Relaxed surfaces of Mg2SiS4 (Pnma)

Miller indices refer to the conventional cell with roughly a = 12.7 Å, b = 7.4 Å, c = 5.9 Å. A slab's termination, or an adsorbate's site, needn't be the most stable one. Unless it was free, the lattice is the bulk crystal's, which may come from another functional.

A (100) slab (8 Mg, 16 S and 4 Si atoms), relaxed in r2SCAN:
28
Lattice="5.9262 0 0 0 7.4339 0 0 0 26.5643" pbc="T T F"
S 1.428 0.218 7.908
S 1.428 3.499 7.908
Mg 2.292 5.575 8.624
S 4.44 1.858 8.803
Si 2.367 1.858 8.895
S 4.577 5.575 9.341
Mg 5.867 0.184 10
Mg 5.867 3.532 10
S 1.563 1.858 10.92
S 1.611 5.575 11.161
Si 3.709 5.575 11.321
S 4.582 3.875 12.262
S 4.582 7.276 12.262
Mg 3.082 1.858 12.977
Mg 0.118 5.575 13.587
S 1.619 0.158 14.302
S 1.619 3.559 14.302
Si 0.746 1.858 15.243
S 4.574 1.858 15.404
S 4.526 5.575 15.644
Mg 2.904 3.901 16.564
Mg 2.904 7.249 16.564
S 1.614 1.858 17.224
Si 5.33 5.575 17.67
S 1.476 5.575 17.761
Mg 5.255 1.858 17.94
S 4.391 3.935 18.656
S 4.391 7.216 18.656

A (201) slab (24 Mg, 48 S and 12 Si atoms), relaxed in r2SCAN:
84
Lattice="7.4339 0 0 0 17.3878 0 0 0 27.9925" pbc="T T F"
S 5.577 12.04 7.121
S 1.586 16.549 7.454
S 5.595 8.551 7.938
Mg 3.401 0.491 8.021
S 5.551 16.862 8.033
Mg 5.533 14.272 8.165
Si 5.585 10.583 8.585
S 0.179 5.543 9.209
Si 1.764 15.446 9.19
S 3.673 5.516 9.255
S 3.407 14.056 9.343
S 0.179 14.036 9.422
Mg 3.954 7.972 9.763
Mg 7.264 7.974 9.755
Si 5.693 0.574 9.89
S 3.963 1.927 9.85
S 7.258 1.983 9.866
Mg 1.854 12.105 9.902
Mg 5.693 4.033 9.95
S 3.892 10.574 9.987
S 7.289 10.564 9.983
Si 1.911 5.579 10.456
S 1.874 16.455 11.104
S 1.895 7.622 11.201
Mg 1.789 1.651 11.495
S 5.608 16.636 11.554
S 5.611 7.999 11.654
Mg 3.729 14.842 11.802
Mg 0.013 14.842 11.855
Mg 5.591 10.596 11.992
S 1.883 4.175 12.066
S 1.866 12.999 12.229
S 5.579 13.137 12.312
S 5.611 4.499 12.39
Si 5.598 6.513 13.137
S 3.559 1.468 13.547
S 0.173 1.483 13.586
S 0.194 10.173 13.643
S 3.537 10.178 13.618
Si 1.862 11.511 13.709
Mg 1.869 8.153 13.793
Mg 0.022 4.049 14.014
Mg 3.739 4.03 13.979
Mg 5.586 17.314 14.199
Si 5.578 13.956 14.283
S 3.911 15.294 14.35
S 3.89 6.596 14.407
S 7.276 6.611 14.445
S 7.253 15.289 14.375
Si 1.881 1.567 14.856
S 1.894 3.58 15.603
S 1.862 12.33 15.68
S 5.583 12.468 15.763
S 5.6 3.904 15.926
Mg 1.874 14.871 16.001
Mg 3.73 10.625 16.137
Mg 0.012 10.625 16.19
S 1.894 0.08 16.338
S 1.891 8.831 16.438
Mg 5.506 6.428 16.497
S 5.611 0.457 16.791
S 5.591 9.012 16.888
Si 5.628 2.501 17.536
Mg 1.976 4.046 18.042
S 0.175 14.892 18.005
S 3.572 14.903 18.01
S 3.541 6.096 18.127
S 0.246 6.152 18.142
Si 1.976 7.505 18.102
Mg 5.571 13.362 18.09
Mg 0.237 0.108 18.229
Mg 3.547 0.106 18.238
S 3.896 11.431 18.571
S 7.124 11.411 18.649
S 7.39 2.563 18.738
S 3.896 2.537 18.783
Si 5.481 10.021 18.803
Si 1.868 14.884 19.407
Mg 1.816 11.195 19.827
Mg 7.118 7.588 19.972
S 1.834 8.605 19.959
S 1.878 16.916 20.054
S 5.303 8.918 20.539
S 1.86 13.427 20.871

A (121) slab (32 Mg, 64 S and 16 Si atoms), relaxed in r2SCAN:
112
Lattice="13.9908 0 0 5.0204 13.1061 0 0 0 26.7429" pbc="T T F"
S 4.664 10.01 7.274
S 8.966 5.458 7.537
S 12.316 6.608 7.511
S 5.159 6.586 7.669
S 9.734 1.673 8.043
S 2.836 2.292 8.155
S 6.347 2.831 8.17
Mg 4.548 4.303 8.472
Si 10.617 6.2 8.648
Si 4.548 8.414 8.59
S 13.414 3.067 8.655
Mg 6.407 10.91 8.715
Si 14.163 12.955 8.744
Mg 7.392 6.935 8.791
Mg 11.993 0.97 8.926
Mg 4.935 1.056 8.855
Mg 14.139 7.303 8.91
S 15.768 11.71 8.922
S 12.2 12.428 9.092
Mg 8.412 3.615 9.238
S 8.904 11.629 9.16
S 5.328 13.047 9.215
Si 1.102 1.974 9.307
S 9.725 7.982 9.581
S 16.614 8.173 9.6
Mg 11.032 10.076 9.775
S 6.176 8.853 10.015
S 10.696 4.788 10.316
S 13.338 9.2 10.303
S 3.874 4.672 10.805
S 7.323 5.493 10.841
S 14.2 5.944 10.96
Mg 12.912 3.723 11.072
Mg 15.633 10.217 11.06
S 4.711 1.009 11.344
Si 8.994 12.113 11.263
S 11.793 1.371 11.411
S 1.199 2.324 11.443
S 8.377 2.19 11.708
Mg 9.549 6.56 11.727
Mg 14.01 0.077 11.797
Mg 16.531 6.644 11.751
Mg 7.005 0.05 11.887
Si 5.543 5.371 11.95
Si 13.5 7.747 11.897
S 10.648 10.983 12.039
S 17.882 10.847 12.188
S 7.189 11.76 12.273
S 14.309 12.112 12.381
Si 9.994 1.031 12.462
Mg 3.426 2.884 12.583
Mg 6.045 9.35 12.557
S 4.776 7.165 12.84
S 11.702 7.479 12.926
S 15.182 8.468 12.984
S 8.351 8.38 13.183
S 5.64 3.969 13.56
S 12.8 3.881 13.759
S 2.289 4.871 13.817
S 9.215 5.185 13.902
Mg 7.946 3 14.186
Mg 10.565 9.465 14.16
Si 17.988 11.319 14.281
S 13.673 0.238 14.362
S 6.802 0.59 14.47
S 10.1 1.503 14.555
S 3.343 1.366 14.704
Si 14.482 4.603 14.846
Si 8.448 6.979 14.793
Mg 6.986 12.299 14.856
Mg 13.972 12.273 14.946
Mg 11.451 5.705 14.992
Mg 4.442 5.79 15.016
S 5.613 10.159 15.035
S 12.792 10.026 15.3
S 16.189 10.979 15.332
S 9.28 11.34 15.399
Si 4.997 0.237 15.48
Mg 12.348 2.132 15.683
Mg 15.07 8.627 15.671
S 13.781 6.406 15.783
S 6.668 6.856 15.902
S 10.117 7.677 15.938
S 14.643 3.149 16.44
S 3.295 7.561 16.427
S 7.815 3.497 16.728
Mg 2.959 2.274 16.968
S 11.368 4.176 17.143
S 4.265 4.367 17.162
Si 12.889 10.376 17.435
Mg 5.578 8.735 17.505
S 13.684 12.409 17.528
S 5.087 0.72 17.583
S 6.812 13.028 17.651
S 12.214 0.639 17.821
Mg 13.842 5.046 17.833
Mg 15.989 11.38 17.817
Mg 9.056 11.294 17.888
Mg 7.584 1.439 18.028
Mg 6.598 5.415 17.952
Si 4.848 12.501 17.999
Si 3.374 6.149 18.095
S 14.568 9.282 18.088
Si 9.443 3.936 18.153
Mg 9.443 8.047 18.271
S 7.644 9.519 18.573
S 11.155 10.058 18.588
S 4.257 10.677 18.7
S 8.831 5.763 19.074
S 15.666 5.741 19.232
S 5.024 6.892 19.206
S 9.327 2.34 19.468

A (011) slab (24 Mg, 48 S and 12 Si atoms), relaxed in r2SCAN:
84
Lattice="9.507 0 0 0 12.7222 0 0 0 28.3245" pbc="T T F"
S 5.655 4.902 6.823
S 1.206 0.231 7.4
Mg 7.383 6.164 7.665
S 7.594 8.502 8.277
S 7.758 2.118 8.438
S 2.702 4.139 8.449
Si 4.609 4.986 8.616
S 3.438 10.339 8.623
Mg 1.085 10.867 8.703
Si 9.475 0.945 8.868
S 4.119 7.019 9.282
Mg 5.435 9.049 9.364
S 4.17 0.869 9.462
S 8.894 5.598 9.453
Mg 1.818 6.16 9.659
Mg 6.532 0.441 9.799
S 8.684 11.845 9.795
Si 8.466 7.646 10.065
Si 3.82 11.676 10.231
S 0.867 8.522 10.329
S 5.532 4.201 10.426
S 0.779 2.05 10.596
Mg 3.212 2.862 10.617
Mg 8.056 3.389 10.634
S 5.731 10.936 10.863
Mg 4.758 6.285 11.679
S 7.079 7.682 11.657
S 2.405 5.113 11.824
S 2.355 11.582 11.793
Mg 9.499 0.088 11.955
S 7.208 1.32 12.034
S 4.015 8.497 12.936
Mg 1.555 9.349 12.871
S 8.662 4.283 13.082
Mg 6.312 9.877 13.068
S 3.966 2.119 13.159
S 8.793 10.627 13.154
Si 1.037 5.222 13.412
Si 5.836 1.19 13.608
S 0.538 7.229 13.987
S 5.261 5.573 14.063
Mg 2.909 0.016 14.163
Mg 7.657 6.378 14.162
S 0.522 0.868 14.338
S 5.305 11.934 14.262
Si 4.73 7.551 14.716
Si 0.023 11.583 14.912
S 1.773 4.266 15.171
S 6.6 8.48 15.165
S 1.904 10.645 15.242
Mg 4.255 3.516 15.257
S 6.551 2.136 15.388
Mg 9.011 2.988 15.454
S 3.359 7.681 16.291
Mg 1.067 6.449 16.369
S 8.212 5.221 16.532
S 8.162 11.474 16.5
Mg 5.808 12.646 16.646
S 3.488 1.32 16.668
S 4.835 4.575 17.461
S 0.28 8.411 17.728
Mg 7.355 9.223 17.708
Mg 2.51 9.75 17.69
S 5.034 10.562 17.899
S 0.193 2.161 17.996
Si 6.747 5.315 18.093
Si 2.101 1.285 18.259
S 1.883 5.484 18.529
Mg 4.034 6.803 18.525
Mg 8.748 12.522 18.665
S 6.396 7.23 18.862
S 1.672 11.959 18.871
S 6.448 0.657 19.042
Mg 5.131 2.687 18.961
Si 1.092 7.306 19.457
Mg 9.481 4.506 19.621
S 7.128 3.978 19.701
Si 5.958 11.347 19.709
S 2.808 8.479 19.887
S 7.864 10.5 19.876
S 2.972 2.141 20.047
Mg 3.184 12.525 20.66
S 9.36 6.592 20.924
S 4.912 11.263 21.502
